Relaxed structures from a DFT study of these cases:
- an O vacancy with added 2 H near the interface of amorphous Al2O3 on bixbyite In2O3(001)
- an O vacancy near the interface of amorphous Al2O3 on bixbyite In2O3(001)

They can include metastable forms and reference structures, such as a clean host or a free molecule. Learned potentials proposed many of the starting structures, and made any amorphous part.

A periodic cell (Al44H2In48O137, charge +2), relaxed in r2SCAN:
231
Lattice="10.1571 0 0 0 10.1571 0 0 0 26.5713" pbc="T T T"
O 9.604 3.176 0.007
O 6.597 4.021 0.124
O 1.98 4.526 0.206
O 3.883 9.398 0.333
In 2.657 7.718 0.93
In 0.113 4.934 1.039
In 7.604 7.709 1.147
In 0.216 9.791 1.081
In 7.896 2.669 1.154
In 2.728 2.796 1.187
In 5.316 5.39 1.187
In 5.274 0.526 1.262
O 9.321 1.212 2.111
O 1.192 6.413 2.132
O 6.317 9.069 2.134
O 4.214 4.004 2.225
O 3.998 6.76 2.303
O 1.724 9.129 2.415
O 3.658 1.323 2.534
O 8.768 4.128 2.49
O 6.762 6.298 2.506
O 9.07 8.63 2.468
O 6.503 1.714 2.635
O 1.388 3.612 2.648
In 7.83 0.104 3.322
In 2.655 5.229 3.291
In 0.484 7.743 3.639
In 5.501 7.734 3.64
In 4.919 2.667 3.749
In 9.987 2.676 3.669
In 2.654 0.153 3.969
In 7.787 5.219 4.037
O 4.006 8.727 4.743
O 1.347 1.708 4.83
O 6.434 3.679 4.839
O 9.1 6.81 4.8
O 8.737 1.27 4.876
O 3.654 4.147 4.9
O 1.733 6.35 4.873
O 6.784 9.191 4.851
O 6.317 6.443 5.231
O 1.242 9.116 5.207
O 4.093 1.345 5.275
O 9.202 4.032 5.265
In 0.148 0.506 6.205
In 2.683 2.724 6.2
In 7.771 2.701 6.214
In 5.211 4.912 6.216
In 0.151 5.596 6.196
In 2.667 7.793 6.184
In 7.749 7.789 6.187
In 5.235 9.983 6.173
O 6.322 1.382 7.209
O 1.264 4.073 7.199
O 4.097 6.464 7.183
O 9.169 9.144 7.175
O 3.639 9.241 7.529
O 1.707 1.319 7.578
O 6.786 4.136 7.584
O 8.727 6.377 7.554
O 1.335 6.841 7.639
O 6.418 8.779 7.622
O 9.104 1.751 7.655
O 4.015 3.691 7.678
In 7.741 0.201 8.39
In 2.677 5.278 8.397
In 0.488 2.744 8.729
In 4.853 7.845 8.695
In 9.944 7.815 8.713
In 5.573 2.747 8.771
In 2.708 0.239 9.067
In 7.76 5.258 9.074
O 6.398 6.852 9.805
O 1.321 8.831 9.831
O 9.102 3.681 9.896
O 3.621 6.462 9.934
O 8.717 9.264 9.935
O 6.798 1.337 9.995
O 4.022 1.817 9.957
O 1.693 4.189 9.971
O 9.156 6.47 10.32
O 4.107 9.236 10.316
O 1.265 1.439 10.356
O 6.352 4.095 10.402
In 5.208 5.72 11.216
In 7.702 7.818 11.2
In 2.67 7.91 11.218
In 0.142 10.048 11.226
In 5.198 0.623 11.335
In 7.801 2.725 11.306
In 2.655 2.782 11.319
In 0.114 4.924 11.262
O 3.984 4.276 12.147
O 1.236 6.492 12.202
O 6.321 9.207 12.182
O 9.234 1.388 12.408
O 6.68 6.497 12.646
O 9.109 8.726 12.573
O 1.694 9.288 12.618
O 8.762 4.166 12.704
O 3.944 7.011 12.705
O 6.502 1.742 12.799
O 1.346 3.765 12.788
O 3.731 1.599 12.868
In 7.829 0.052 13.387
In 2.662 5.431 13.39
In 0.372 7.717 13.645
In 5.109 3.275 13.654
In 5.44 7.969 13.777
In 10.015 2.805 13.885
In 2.586 0.291 14.142
In 7.445 5.131 14.097
H 6.159 1.411 14.31
O 7.026 8.878 14.826
O 4.284 9.42 14.823
O 8.812 6.683 14.897
O 1.041 1.485 15.04
O 1.735 6.649 15.101
O 3.378 4.584 15.168
O 8.672 0.811 15.297
O 6.052 1.559 15.297
O 0.944 9.073 15.259
O 8.689 3.516 15.51
O 5.586 6.257 15.516
Al 8.026 7.949 15.861
Al 0.022 0.24 16.03
Al 7.669 2.093 15.956
Al 4.795 0.424 16.054
O 3.324 1.338 16.213
O 1.082 3.803 16.243
H 6.018 6.795 16.223
Al 2.031 5.314 16.331
Al 4.595 5.021 16.371
Al 0.901 7.678 16.407
Al 1.847 2.191 16.708
Al 9.677 4.542 16.889
O 9.32 8.64 16.884
O 0.456 6.075 17.123
O 5.136 3.621 17.179
O 6.985 7.54 17.244
O 0.635 1.027 17.523
O 7.981 4.9 17.5
O 3.365 5.764 17.492
O 5.66 10.018 17.45
O 7.497 2.003 17.669
O 1.314 8.421 17.987
O 2.416 2.897 18.374
Al 7.498 6.275 18.401
Al 5.853 8.44 18.38
Al 4.215 3.139 18.557
Al 8.039 3.419 18.612
O 9.816 3.744 18.551
Al 9.767 8.254 18.605
Al 6.523 0.857 18.734
O 4.171 8.081 18.703
O 5.955 6.395 19.163
Al 2.596 8.638 19.173
Al 0.79 0.707 19.302
Al 3.876 6.288 19.277
O 4.968 1.698 19.387
O 8.783 7.008 19.438
Al 1.153 3.522 19.537
O 6.866 9.368 19.486
O 2.463 0.163 19.679
O 4.236 4.478 19.726
O 9.699 9.613 19.692
O 6.854 3.871 19.753
O 2.244 7.135 20.013
O 7.662 1.421 20.091
O 0.388 2.094 20.31
Al 5.915 5.242 20.631
O 1.874 4.66 20.66
Al 8.158 9.895 20.748
Al 3.974 0.928 20.791
Al 6.512 2.544 21.006
O 4.447 6.369 21.133
Al 8.515 6.824 21.297
Al 1.602 6.267 21.427
O 3.104 2.343 21.512
Al 3.647 4.109 21.505
Al 9.382 2.259 21.727
O 7.283 5.698 21.667
O 5.586 1.164 21.771
O 5.459 3.897 21.832
O 7.824 8.403 21.803
O 3.749 9.454 21.752
O 10.034 6.152 21.92
O 9.134 0.529 22.098
O 7.84 2.981 22.107
Al 4.039 7.692 22.215
O 0.27 3.389 22.612
O 2.383 7.275 22.702
O 1.478 0.905 22.954
Al 1.939 2.762 22.969
Al 6.94 4.187 23.136
O 2.866 4.398 23.081
Al 2.934 10.108 23.187
Al 0.007 0.018 23.448
Al 9.974 4.97 23.379
Al 6.927 8.29 23.4
Al 5.72 1.147 23.529
O 5.221 7.734 23.526
O 0.122 8.499 23.925
O 6.892 9.999 24.031
O 4.082 0.896 24.116
O 8.447 4.675 24.138
O 6.187 2.699 24.18
O 6.132 5.378 24.154
O 7.972 7.345 24.42
O 0.919 5.818 24.476
Al 1.764 7.599 24.473
O 2.528 9.248 24.608
O 1.731 2.978 24.728
O 9.498 1 24.815
Al 4.871 6.335 24.918
Al 2.457 4.767 25.05
Al 7.505 5.763 25.277
O 3.16 6.729 25.316
Al 7.926 0.328 25.42
Al 9.463 7.744 25.404
Al 0.477 2.168 25.638
O 4.248 4.576 25.579
Al 5.36 3.198 25.659
Al 3.218 0.396 25.751
O 6.071 6.735 26.282
O 0.903 8.014 26.293
O 8.622 9.113 26.32
O 4.247 1.938 26.437
O 6.933 1.173 26.531
O 8.82 6.311 26.528
O 1.594 1.06 26.566

A periodic cell (Al44H2In48O137, charge +2), relaxed in r2SCAN:
231
Lattice="10.1571 0 0 0 10.1571 0 0 0 26.5713" pbc="T T T"
O 6.634 4.046 0.086
O 1.998 4.525 0.202
O 3.9 9.402 0.314
In 2.672 7.728 0.939
In 0.135 4.933 1.048
In 7.914 2.677 1.146
In 7.622 7.714 1.149
In 0.23 9.797 1.085
In 2.749 2.799 1.188
In 5.336 5.395 1.186
In 5.288 0.53 1.253
O 9.332 1.22 2.096
O 1.211 6.422 2.128
O 6.332 9.075 2.12
O 4.237 4.005 2.213
O 4.016 6.763 2.297
O 1.741 9.134 2.409
O 3.672 1.324 2.521
O 8.781 4.134 2.479
O 6.779 6.303 2.498
O 9.088 8.636 2.461
O 6.517 1.722 2.615
O 1.401 3.621 2.639
In 7.842 0.113 3.32
In 2.672 5.236 3.295
In 0.497 7.746 3.645
In 5.515 7.743 3.639
In 4.935 2.669 3.748
In 10.001 2.683 3.669
In 2.667 0.158 3.97
In 7.802 5.225 4.036
O 4.012 8.727 4.737
O 1.361 1.715 4.823
O 6.45 3.688 4.82
O 9.11 6.815 4.795
O 6.793 9.195 4.837
O 8.753 1.279 4.861
O 3.668 4.148 4.888
O 1.743 6.354 4.873
O 6.326 6.449 5.219
O 1.252 9.122 5.199
O 4.098 1.346 5.261
O 9.22 4.041 5.254
In 0.16 0.513 6.205
In 2.692 2.727 6.2
In 7.787 2.713 6.208
In 5.221 4.921 6.212
In 0.159 5.602 6.207
In 2.673 7.797 6.194
In 7.755 7.794 6.184
In 5.236 9.982 6.172
O 6.335 1.389 7.159
O 1.275 4.074 7.202
O 4.103 6.466 7.186
O 9.179 9.145 7.164
O 3.64 9.243 7.527
O 1.718 1.319 7.574
O 9.122 1.758 7.64
O 6.8 4.151 7.56
O 8.73 6.386 7.551
O 1.337 6.843 7.644
O 6.417 8.776 7.609
O 4.024 3.697 7.657
In 7.75 0.202 8.361
In 2.685 5.275 8.404
In 0.508 2.739 8.739
In 5.581 2.75 8.741
In 4.853 7.844 8.708
In 9.938 7.818 8.727
In 2.689 0.231 9.079
In 7.747 5.288 9.075
O 6.387 6.867 9.823
O 1.305 8.83 9.841
O 6.805 1.341 9.911
O 4.016 1.826 9.928
O 9.12 3.709 9.864
O 8.706 9.269 9.929
O 1.72 4.181 9.989
O 3.623 6.437 9.951
O 9.149 6.486 10.336
O 4.086 9.222 10.306
O 1.264 1.437 10.374
O 6.354 4.112 10.353
In 7.824 2.74 11.241
In 5.201 5.685 11.246
In 2.649 7.887 11.222
In 7.68 7.852 11.224
In 0.101 10.059 11.249
In 5.202 0.628 11.276
In 2.692 2.779 11.35
In 0.126 4.927 11.262
O 1.233 6.469 12.232
O 6.269 9.229 12.195
O 4.072 4.207 12.275
O 9.213 1.405 12.423
O 6.507 1.806 12.597
O 6.652 6.528 12.638
O 9.032 8.796 12.616
O 1.646 9.252 12.605
O 8.79 4.18 12.69
O 3.913 6.995 12.716
O 3.727 1.521 12.848
O 1.364 3.742 12.802
In 7.681 0.161 13.436
In 2.681 5.388 13.419
In 0.295 7.706 13.619
In 5.222 3.025 13.752
In 5.391 7.993 13.78
In 10.011 2.789 13.879
In 7.402 5.112 14.035
In 2.562 0.239 14.1
O 8.772 6.716 14.873
O 6.956 8.909 14.859
O 4.233 9.438 14.851
O 1.088 1.47 15.052
O 1.668 6.608 15.125
O 3.312 4.567 15.242
O 8.688 0.797 15.297
O 6.05 1.631 15.275
O 0.914 9.048 15.25
O 8.694 3.465 15.545
O 5.413 6.424 15.54
Al 7.987 7.97 15.848
Al 7.624 2.05 15.926
Al 0.035 0.239 16.014
Al 4.855 0.502 15.981
H 5.884 6.942 16.227
O 3.419 1.452 16.299
O 1.04 3.767 16.298
Al 4.518 5.129 16.365
Al 1.952 5.292 16.356
Al 0.817 7.64 16.38
Al 1.876 2.186 16.698
Al 9.597 4.45 16.871
O 9.293 8.633 16.891
O 0.316 6.034 17.122
O 5.281 3.849 17.229
H 6.957 4.449 17.231
O 6.981 7.559 17.276
O 7.819 4.934 17.397
O 5.636 10.013 17.427
O 0.647 1.024 17.529
O 3.276 5.758 17.545
O 7.526 1.961 17.664
O 1.3 8.371 17.967
O 2.434 2.927 18.382
Al 7.49 6.302 18.437
Al 5.84 8.467 18.37
Al 4.25 3.179 18.498
O 9.746 3.771 18.58
Al 9.765 8.24 18.592
Al 6.479 0.85 18.672
O 4.174 8.066 18.717
Al 8.204 2.965 18.967
Al 2.588 8.627 19.138
O 5.96 6.402 19.202
Al 0.803 0.701 19.296
Al 3.854 6.281 19.295
O 4.991 1.733 19.364
O 8.792 6.992 19.448
Al 1.16 3.549 19.516
O 6.842 9.421 19.502
O 2.468 0.155 19.666
O 6.929 3.86 19.732
O 4.266 4.47 19.722
O 9.699 9.609 19.681
O 7.726 1.481 20.03
O 2.241 7.154 20.031
O 0.343 2.112 20.281
O 1.883 4.673 20.65
Al 5.934 5.224 20.617
Al 8.172 9.88 20.74
Al 3.983 0.93 20.766
Al 6.497 2.564 21.014
O 4.426 6.329 21.153
Al 8.526 6.808 21.31
Al 1.612 6.277 21.439
O 3.126 2.345 21.503
Al 3.66 4.129 21.49
O 5.63 1.148 21.738
O 7.293 5.68 21.672
O 3.769 9.458 21.738
Al 9.43 2.251 21.8
O 5.478 3.889 21.821
O 7.834 8.393 21.792
O 10.046 6.144 21.93
O 9.138 0.519 22.091
O 7.867 2.971 22.089
Al 4.046 7.689 22.21
O 0.31 3.396 22.629
O 2.391 7.289 22.71
O 1.48 0.906 22.922
Al 1.985 2.765 22.977
Al 6.966 4.195 23.13
O 2.889 4.4 23.072
Al 2.941 10.108 23.168
Al 0.024 0.004 23.448
Al 9.995 4.975 23.394
Al 6.942 8.281 23.402
Al 5.737 1.141 23.512
O 5.236 7.734 23.513
O 0.129 8.489 23.918
O 6.91 9.997 24.019
O 4.092 0.904 24.086
O 8.465 4.666 24.136
O 6.149 5.377 24.145
O 6.204 2.697 24.154
O 7.986 7.33 24.414
O 0.945 5.814 24.479
Al 1.779 7.605 24.487
O 2.529 9.266 24.598
O 1.768 2.967 24.73
O 9.515 1.009 24.794
Al 4.889 6.333 24.914
Al 2.481 4.772 25.055
Al 7.513 5.742 25.295
O 3.181 6.732 25.31
Al 7.943 0.335 25.412
Al 9.471 7.74 25.405
Al 0.499 2.171 25.637
Al 5.385 3.2 25.644
O 4.268 4.575 25.567
Al 3.232 0.407 25.741
O 6.085 6.737 26.275
O 0.921 8.011 26.279
O 8.637 9.119 26.308
O 4.265 1.941 26.418
O 6.944 1.194 26.507
O 8.836 6.313 26.527
O 1.608 1.059 26.561
O 9.622 3.185 26.563

A periodic cell (Al44H2In48O137, charge +3, net moment 1 μB), relaxed in r2SCAN:
231
Lattice="10.1571 0 0 0 10.1571 0 0 0 26.5713" pbc="T T T"
O 6.654 4.014 0.052
O 1.99 4.458 0.182
O 3.893 9.36 0.291
In 2.673 7.685 0.923
In 0.132 4.884 1.029
In 7.904 2.633 1.135
In 7.611 7.662 1.121
In 0.219 9.745 1.061
In 5.281 0.484 1.228
In 2.745 2.748 1.171
In 5.324 5.346 1.162
O 9.326 1.169 2.078
O 1.208 6.374 2.106
O 6.326 9.031 2.095
O 4.233 3.956 2.195
O 4.01 6.716 2.281
O 9.078 8.585 2.433
O 1.732 9.09 2.384
O 3.667 1.278 2.498
O 8.774 4.09 2.465
O 6.768 6.258 2.477
O 6.508 1.679 2.595
O 1.396 3.576 2.622
In 7.836 0.067 3.291
In 2.664 5.192 3.27
In 9.99 2.643 3.643
In 0.488 7.702 3.615
In 5.504 7.701 3.609
In 4.927 2.626 3.726
In 2.653 0.119 3.941
In 7.791 5.188 4.011
O 4.003 8.69 4.711
O 8.738 1.241 4.841
O 1.349 1.677 4.798
O 6.435 3.654 4.8
O 9.099 6.779 4.775
O 6.782 9.16 4.812
O 3.657 4.114 4.87
O 1.734 6.314 4.85
O 4.082 1.312 5.24
O 9.208 4.004 5.236
O 6.313 6.415 5.201
O 1.238 9.083 5.173
In 5.224 9.947 6.134
In 0.146 0.478 6.171
In 2.675 2.696 6.17
In 7.772 2.681 6.175
In 5.207 4.889 6.183
In 0.149 5.568 6.174
In 2.661 7.762 6.157
In 7.743 7.761 6.152
O 6.315 1.359 7.138
O 9.166 9.117 7.141
O 1.258 4.046 7.184
O 4.09 6.433 7.176
O 1.691 1.295 7.545
O 6.787 4.121 7.543
O 8.722 6.358 7.532
O 3.625 9.209 7.495
O 9.095 1.734 7.624
O 4.001 3.67 7.641
O 1.329 6.814 7.617
O 6.404 8.747 7.582
In 7.731 0.173 8.32
In 2.67 5.254 8.376
In 0.47 2.724 8.701
In 5.564 2.72 8.699
In 4.839 7.814 8.67
In 9.929 7.787 8.687
In 2.668 0.193 9.026
In 7.734 5.269 9.044
O 6.378 6.854 9.795
O 1.294 8.79 9.815
O 6.789 1.309 9.897
O 4.004 1.786 9.894
O 9.104 3.702 9.88
O 8.68 9.242 9.895
O 1.681 4.188 9.967
O 3.603 6.408 9.965
O 1.238 1.41 10.317
O 6.334 4.093 10.327
O 9.14 6.476 10.327
O 4.069 9.183 10.267
In 5.2 0.563 11.205
In 7.777 2.738 11.212
In 2.647 2.758 11.248
In 5.208 5.677 11.214
In 2.643 7.869 11.214
In 7.667 7.851 11.193
In 0.078 10.025 11.18
In 0.1 4.936 11.261
O 4.059 4.178 12.212
O 6.226 9.197 12.225
O 9.192 1.399 12.326
O 1.202 6.464 12.311
O 6.476 1.799 12.594
O 6.662 6.511 12.575
O 9.027 8.796 12.601
O 1.619 9.241 12.551
O 3.631 1.456 12.76
O 1.341 3.714 12.756
O 8.745 4.188 12.763
O 3.906 7.026 12.774
In 2.69 5.35 13.333
In 7.681 0.16 13.38
In 5.022 2.845 13.662
In 0.321 7.787 13.691
In 9.964 2.737 13.802
In 5.391 7.987 13.899
In 2.474 0.254 14.042
In 7.568 5.424 14.07
O 8.856 6.886 14.913
O 6.955 9.026 14.88
O 4.109 9.571 14.998
O 8.742 1.179 15.131
O 1.187 1.76 15.16
O 3.315 4.709 15.225
O 5.827 6.165 15.22
O 1.004 9.346 15.187
O 5.883 1.655 15.313
O 1.584 6.852 15.344
O 7.961 3.745 15.401
Al 7.441 2.121 15.905
Al 7.997 8.106 15.907
Al 10.112 0.403 16.035
Al 4.707 0.617 16.14
Al 4.734 5.225 16.169
H 8.023 4.33 16.252
Al 2.143 5.528 16.351
Al 0.854 8.054 16.494
O 1.003 4.166 16.59
O 9.358 8.947 16.672
O 3.528 1.833 16.796
Al 1.77 2.407 16.862
O 5.326 3.849 17.199
O 7.052 7.662 17.339
O 8.247 5.075 17.43
O 3.556 5.892 17.424
O 0.525 1.227 17.544
O 5.586 10.046 17.475
O 7.587 1.963 17.643
Al 9.97 4.951 17.659
O 0.478 6.584 17.671
H 6.064 4.051 17.807
O 1.474 8.815 17.989
Al 4.092 2.959 18.373
Al 7.614 6.373 18.387
Al 5.845 8.503 18.361
O 2.3 3.015 18.545
Al 6.534 0.835 18.701
O 4.204 8.003 18.899
Al 8.338 2.913 19.007
Al 0.154 7.841 19.049
O 9.854 3.905 19.062
Al 4.201 6.148 19.135
O 6.05 6.25 19.136
Al 0.782 0.565 19.211
Al 2.671 8.727 19.296
O 5.035 1.728 19.373
O 6.812 9.398 19.535
O 6.951 3.754 19.637
O 4.319 4.369 19.575
O 8.827 6.901 19.59
O 2.538 0.28 19.68
O 9.73 9.45 19.673
Al 1.268 3.405 19.945
O 7.764 1.414 20.014
O 1.585 7.545 20.137
O 0.308 1.91 20.31
Al 6.029 5.053 20.533
Al 3.934 0.977 20.75
O 1.975 4.849 20.701
Al 8.227 9.744 20.701
Al 6.463 2.471 20.963
O 4.315 6.265 21.031
O 2.987 2.453 21.339
Al 8.481 6.721 21.378
Al 3.659 4.247 21.457
Al 1.506 6.377 21.488
O 5.535 1.127 21.735
O 5.457 3.829 21.748
O 7.26 5.568 21.679
O 3.728 9.372 21.675
Al 9.396 2.131 21.795
O 7.793 8.312 21.8
O 9.996 6.089 22.012
O 9.104 0.408 22.109
O 7.835 2.885 22.055
Al 4.072 7.618 22.175
O 0.338 3.353 22.49
O 2.432 7.243 22.722
O 1.493 0.849 22.889
Al 2.01 2.723 22.965
Al 6.957 4.125 23.106
O 2.977 4.304 23.123
Al 2.921 10.001 23.14
Al 10.007 4.88 23.402
Al 6.934 8.233 23.408
Al 0.035 10.093 23.437
Al 5.703 1.091 23.5
O 5.24 7.651 23.475
O 0.139 8.419 23.9
O 4.042 0.863 24.03
O 6.87 9.946 24.016
O 6.181 2.645 24.127
O 8.466 4.566 24.122
O 6.142 5.298 24.137
O 7.981 7.251 24.392
O 0.967 5.744 24.46
Al 1.781 7.544 24.508
O 2.519 9.207 24.596
O 1.686 2.939 24.689
O 9.507 0.955 24.769
Al 4.89 6.266 24.91
Al 2.489 4.711 25.041
Al 7.511 5.65 25.292
O 3.19 6.684 25.316
Al 7.929 0.29 25.39
Al 9.459 7.678 25.383
Al 0.472 2.117 25.631
Al 5.392 3.155 25.629
O 4.274 4.532 25.601
Al 3.216 0.362 25.718
O 6.087 6.689 26.255
O 0.912 7.947 26.263
O 8.625 9.066 26.276
O 4.258 1.891 26.38
O 1.599 1.012 26.535
O 6.936 1.157 26.485
O 8.835 6.252 26.508
O 9.605 3.134 26.557

A periodic cell (Al44H2In48O137, charge +4), relaxed in HSE06:
231
Lattice="10.1571 0 0 0 10.1571 0 0 0 26.5713" pbc="T T T"
O 1.552 1.081 0.012
O 9.606 3.183 0.018
O 6.443 3.943 0.194
O 1.957 4.532 0.212
O 3.818 9.387 0.377
In 2.562 7.762 1.02
In 0.092 4.914 1.109
In 7.85 2.673 1.158
In 5.298 5.428 1.207
In 7.646 7.726 1.203
In 0.144 9.922 1.186
In 5.237 0.501 1.293
In 2.688 2.795 1.256
O 6.299 9.05 2.132
O 9.242 1.273 2.171
O 4.164 4.034 2.232
O 1.133 6.431 2.168
O 3.952 6.77 2.299
O 1.64 9.163 2.426
O 8.711 4.136 2.496
O 6.737 6.318 2.497
O 9.04 8.685 2.516
O 3.608 1.318 2.566
O 6.438 1.698 2.64
O 1.327 3.638 2.66
In 2.62 5.238 3.331
In 7.753 0.13 3.382
In 9.934 2.699 3.726
In 0.423 7.745 3.694
In 5.461 7.741 3.661
In 4.866 2.667 3.77
In 2.614 0.154 4.02
In 7.725 5.209 4.061
O 1.292 1.701 4.846
O 9.04 6.796 4.824
O 3.948 8.708 4.757
O 8.686 1.272 4.911
O 6.384 3.665 4.853
O 3.604 4.127 4.916
O 1.676 6.344 4.892
O 6.718 9.178 4.873
O 6.256 6.424 5.227
O 1.199 9.108 5.223
O 4.046 1.329 5.297
O 9.136 4.03 5.283
In 0.09 0.489 6.234
In 2.628 2.7 6.23
In 5.157 4.892 6.241
In 0.093 5.578 6.227
In 2.616 7.768 6.215
In 7.686 7.768 6.213
In 5.17 9.959 6.213
In 7.708 2.689 6.25
O 6.268 1.35 7.237
O 1.201 4.044 7.215
O 4.041 6.431 7.221
O 9.11 9.119 7.196
O 1.644 1.287 7.59
O 6.72 4.114 7.599
O 8.66 6.355 7.586
O 6.353 8.738 7.642
O 3.589 9.194 7.555
O 9.034 1.723 7.679
O 3.953 3.663 7.694
O 1.272 6.808 7.651
In 7.68 0.162 8.411
In 2.613 5.243 8.416
In 0.41 2.72 8.741
In 4.806 7.789 8.734
In 9.873 7.776 8.736
In 5.496 2.702 8.782
In 2.624 0.17 9.077
In 7.693 5.24 9.101
O 1.257 8.762 9.849
O 9.034 3.669 9.925
O 6.338 6.831 9.903
O 6.72 1.27 10.025
O 3.954 1.728 9.958
O 1.613 4.164 9.984
O 3.571 6.38 9.986
O 8.626 9.202 9.96
O 1.18 1.38 10.334
O 4.043 9.142 10.333
O 6.282 4.068 10.36
O 9.102 6.443 10.376
In 2.608 7.807 11.241
In 0.049 10.005 11.207
In 5.134 0.502 11.319
In 2.57 2.722 11.265
In 7.685 2.731 11.301
In 0.038 4.89 11.306
In 5.161 5.637 11.277
In 7.65 7.771 11.294
O 4.011 4.099 12.15
O 9.141 1.397 12.363
O 1.161 6.426 12.378
O 6.214 9.133 12.397
O 1.615 9.194 12.547
O 9.012 8.785 12.625
O 1.25 3.672 12.737
O 8.604 4.131 12.736
O 6.658 6.387 12.737
O 3.545 1.338 12.806
O 6.348 1.773 12.772
O 3.906 6.918 12.778
In 7.713 0.141 13.345
In 2.619 5.287 13.417
In 4.763 2.824 13.681
In 0.339 7.795 13.722
In 9.922 2.745 13.881
In 5.412 7.742 13.964
In 2.49 0.057 14.115
In 7.708 5.294 14.253
O 3.601 4.112 14.801
O 8.905 6.928 14.809
O 4.221 9.414 15.021
O 1.15 1.508 15.101
O 7.034 8.867 15.078
O 8.631 1.017 15.167
O 0.983 9.085 15.225
O 6.205 2.892 15.346
O 9.047 3.951 15.426
O 6.018 6.084 15.447
O 2.16 6.287 15.408
H 6.623 9.49 15.724
Al 0.012 0.236 16.008
H 5.581 3.288 16.015
Al 7.31 1.718 16.106
Al 8.231 7.929 16.065
Al 3.028 4.853 16.305
O 1.473 3.877 16.409
Al 4.481 0.055 16.575
Al 1.862 2.155 16.746
Al 10.045 4.608 16.698
O 6.19 0.473 16.811
O 3.537 1.526 16.782
Al 1.553 6.958 16.929
O 9.208 9.124 16.941
O 4.656 4.126 17.146
Al 5.909 5.481 17.114
O 10 6.34 17.154
O 0.679 1.047 17.513
O 7.317 7.412 17.499
O 7.566 4.931 17.552
O 7.775 2.032 17.734
O 2.716 5.901 17.815
O 4.43 8.961 17.875
O 1.544 8.408 17.97
Al 4.075 2.917 18.431
Al 8.066 3.529 18.52
O 9.757 4.154 18.492
Al 8.425 6.28 18.451
Al 5.932 8.073 18.475
Al 10.009 8.688 18.469
O 2.261 2.851 18.565
O 5.329 6.352 18.643
Al 6.656 0.857 18.7
Al 2.954 8.932 18.922
O 5.011 1.565 19.245
Al 0.961 1.029 19.301
O 6.816 9.329 19.331
Al 1.107 3.847 19.509
Al 3.467 5.953 19.489
O 9.436 7.363 19.465
O 2.579 0.335 19.639
O 6.791 3.649 19.653
O 4.235 4.215 19.705
O 9.865 9.923 19.674
O 3.35 7.686 20.017
O 7.524 6.036 20.141
O 7.677 1.313 20.165
O 0.333 2.397 20.256
Al 5.94 5.142 20.269
O 1.873 5.202 20.383
Al 8.32 9.893 20.721
Al 4.042 0.97 20.797
Al 6.635 2.506 21.033
Al 8.742 6.933 21.068
O 4.519 5.999 21.176
O 3.229 2.41 21.576
Al 3.955 4.122 21.551
Al 9.435 2.263 21.713
O 7.911 8.378 21.723
O 5.621 1.236 21.791
O 5.718 3.934 21.827
Al 3.973 7.687 21.829
O 3.813 9.573 21.757
O 9.876 5.941 21.98
O 9.215 0.548 22.102
O 7.941 3.051 22.128
Al 1.604 5.83 22.152
O 0.309 3.367 22.63
O 2.385 7.343 22.606
O 2.742 4.514 22.786
O 1.541 0.921 22.935
Al 1.987 2.747 22.93
O 5.225 7.73 23.22
Al 2.99 10.092 23.195
Al 6.899 3.953 23.332
Al 6.92 8.29 23.302
Al 9.797 4.827 23.426
Al 0.072 0.039 23.459
Al 5.712 1.064 23.538
O 0.138 8.51 23.908
O 6.193 5.427 23.969
O 6.929 9.974 24.007
O 4.104 0.874 24.174
O 0.99 5.701 24.166
O 6.169 2.602 24.252
O 8.366 4.563 24.298
O 7.977 7.381 24.371
Al 1.8 7.647 24.456
O 2.507 9.284 24.627
O 1.792 3.015 24.686
Al 4.846 6.266 24.74
O 9.521 1.035 24.796
Al 2.446 4.794 25.099
O 3.152 6.628 25.137
Al 7.453 5.864 25.241
O 4.228 4.476 25.307
Al 7.953 0.333 25.412
Al 9.471 7.784 25.395
Al 0.503 2.214 25.623
Al 5.269 3.114 25.712
Al 3.184 0.392 25.789
O 5.992 6.653 26.17
O 0.965 7.802 26.172
O 8.707 9.152 26.343
O 6.93 1.133 26.536
O 4.176 1.906 26.494
O 8.767 6.358 26.51
